Relaxed structures: BaFeRhAs2

One point defect at a time was put into BaFeRhAs2: Fe vacancy; Rh-on-As antisite. The perfect cell has 25 atoms. Its lattice was held, and the atoms relaxed.

BaFeRhAs2 (I-4m2), relaxed in PBEsol:
{"group": "I-4m2", "cell": {"a": 3.973, "c": 12.592}, "sites": [["As", "4e", 0, 0, 0.3522], ["Ba", "2a", 0, 0, 0], ["Fe", "2c", 0, 0.5, 0.25], ["Rh", "2d", 0, 0.5, 0.75]]}

BaFeRhAs2 (I-4m2), relaxed in r2SCAN+rVV10:
{"group": "I-4m2", "cell": {"a": 3.992, "c": 12.72}, "sites": [["As", "4e", 0, 0, 0.3505], ["Ba", "2a", 0, 0, 0], ["Fe", "2c", 0, 0.5, 0.25], ["Rh", "2d", 0, 0.5, 0.75]]}

A neutral Fe vacancy in BaFeRhAs2 (I-4m2), 25-atom cell, relaxed in r2SCAN:
{"group": "I-4", "cell": {"a": 8.96, "c": 12.816}, "sites": [["As", "4e", 0, 0, 0.3529], ["As", "8g", 0.0983, 0.6991, 0.1487], ["As", "8g", 0.1029, 0.7045, 0.8434], ["Ba", "2a", 0, 0, 0], ["Ba", "8g", 0.1007, 0.6974, 0.504], ["Fe", "8g", 0.1024, 0.2012, 0.2499], ["Rh", "2c", 0, 0.5, 0.25], ["Rh", "8g", 0.1013, 0.1936, 0.7499]]}

A neutral Fe vacancy in BaFeRhAs2 (I-4m2), 25-atom cell, relaxed in PBEsol:
{"group": "I-4", "cell": {"a": 8.883, "c": 12.592}, "sites": [["As", "4e", 0, 0, 0.3559], ["As", "8g", 0.0977, 0.6989, 0.1457], ["As", "8g", 0.1015, 0.7016, 0.8446], ["Ba", "2a", 0, 0, 0], ["Ba", "8g", 0.1011, 0.6976, 0.5033], ["Fe", "8g", 0.1027, 0.2012, 0.2501], ["Rh", "2c", 0, 0.5, 0.25], ["Rh", "8g", 0.1018, 0.1925, 0.7501]]}

A neutral Fe vacancy in BaFeRhAs2 (I-4m2), 25-atom cell, relaxed in r2SCAN+rVV10:
{"group": "I-4", "cell": {"a": 8.926, "c": 12.72}, "sites": [["As", "4e", 0, 0, 0.3539], ["As", "8g", 0.0982, 0.6991, 0.1477], ["As", "8g", 0.1024, 0.7036, 0.844], ["Ba", "2a", 0, 0, 0], ["Ba", "8g", 0.1008, 0.6974, 0.5038], ["Fe", "8g", 0.1025, 0.2011, 0.2499], ["Rh", "2c", 0, 0.5, 0.25], ["Rh", "8g", 0.1014, 0.1934, 0.7499]]}

A neutral Rh-on-As antisite in BaFeRhAs2 (I-4m2), 25-atom cell, spin-polarized, relaxed in r2SCAN:
25
Lattice="4.0071 8.0142 0 8.0142 -4.0071 0 -6.0107 -2.0036 -6.4081" pbc="T T T"
As 4.007 0 -4.905
As 4.042 -4.026 -4.538
As -0.034 -0.015 -4.517
As 0.034 4.022 -4.517
As 3.973 4.026 -4.538
Fe 4.034 -1.965 -3.372
Rh 2.064 0.005 -3.351
Rh 5.951 -0.005 -3.351
Fe 3.98 1.965 -3.372
Fe 0 2.004 -3.293
Rh 6.011 4.007 -3.22
Rh -2.009 -0.244 -3.089
Rh 2.009 4.251 -3.089
Fe -0.103 -2.003 -2.956
Fe 8.117 2.003 -2.956
As 6.012 -2.065 -1.995
As 2.002 2.065 -1.995
As 2.108 -1.962 -1.931
As 5.906 1.962 -1.931
Rh 10.018 2.004 -1.018
Ba 7.919 -0.07 -0.038
Ba 4.007 0 -0.009
Ba 0.095 0.07 -0.038
Ba 4.058 3.929 -0.031
Ba 7.963 4.085 -0.031

A neutral Rh-on-As antisite in BaFeRhAs2 (I-4m2), 25-atom cell, spin-polarized, relaxed in PBEsol (doubtful):
25
Lattice="3.9728 7.9455 0 7.9455 -3.9728 0 -5.9591 -1.9864 -6.2958" pbc="T T T"
As 3.973 0 -4.721
As 4.029 -3.979 -4.429
As -0.055 0.005 -4.42
As 0.055 3.968 -4.42
As 3.916 3.979 -4.429
Fe 3.972 -1.97 -3.278
Rh 2.031 0.03 -3.283
Rh 5.915 -0.03 -3.283
Fe 3.974 1.97 -3.278
Fe 0 1.986 -3.194
Rh 5.959 3.973 -3.195
Fe -0.055 -1.971 -3.011
Rh -1.99 -0.234 -3.007
Fe 8.001 1.971 -3.011
Rh 1.99 4.207 -3.007
As 5.929 -2.044 -1.98
As 2.016 2.044 -1.98
As 2.055 -1.943 -1.932
As 5.891 1.943 -1.932
Rh 9.932 1.986 -0.948
Ba 7.863 -0.056 -0.054
Ba 0.083 0.056 -0.054
Ba 3.973 0 -0.022
Ba 4.023 3.92 -0.045
Ba 7.895 4.026 -0.045

A neutral Rh-on-As antisite in BaFeRhAs2 (I-4m2), 25-atom cell, spin-polarized, relaxed in r2SCAN+rVV10:
25
Lattice="3.9919 7.9837 0 7.9837 -3.9919 0 -5.9878 -1.9959 -6.3602" pbc="T T T"
As 3.992 0 -4.875
As 4.026 -4.011 -4.517
As -0.027 -0.014 -4.496
As 0.027 4.006 -4.496
As 3.958 4.011 -4.517
Fe 4.018 -1.959 -3.338
Rh 2.064 0.007 -3.322
Rh 5.92 -0.007 -3.322
Fe 0 1.996 -3.263
Fe 3.965 1.959 -3.338
Rh 5.988 3.992 -3.197
Rh -1.999 -0.232 -3.074
Rh 1.999 4.224 -3.074
Fe -0.105 -1.995 -2.94
Fe 8.088 1.995 -2.94
As 5.994 -2.057 -1.961
As 1.99 2.057 -1.961
As 2.09 -1.955 -1.903
As 5.894 1.955 -1.903
Rh 9.98 1.996 -1.019
Ba 7.89 -0.072 -0.036
Ba 3.992 0 -0.011
Ba 0.094 0.072 -0.036
Ba 4.045 3.913 -0.032
Ba 7.931 4.071 -0.032
